Relaxed crystal structures

BeGeAs2 (Pmc21), relaxed in r2SCAN:
{"group": "Pmc2_1", "cell": {"a": 3.82, "b": 6.573, "c": 6.3}, "sites": [["Be", "2a", 0, 0.3304, 0], ["Ge", "2b", 0.5, 0.8342, 0.002], ["As", "2a", 0, 0.3514, 0.3605], ["As", "2b", 0.5, 0.8133, 0.3893]]}
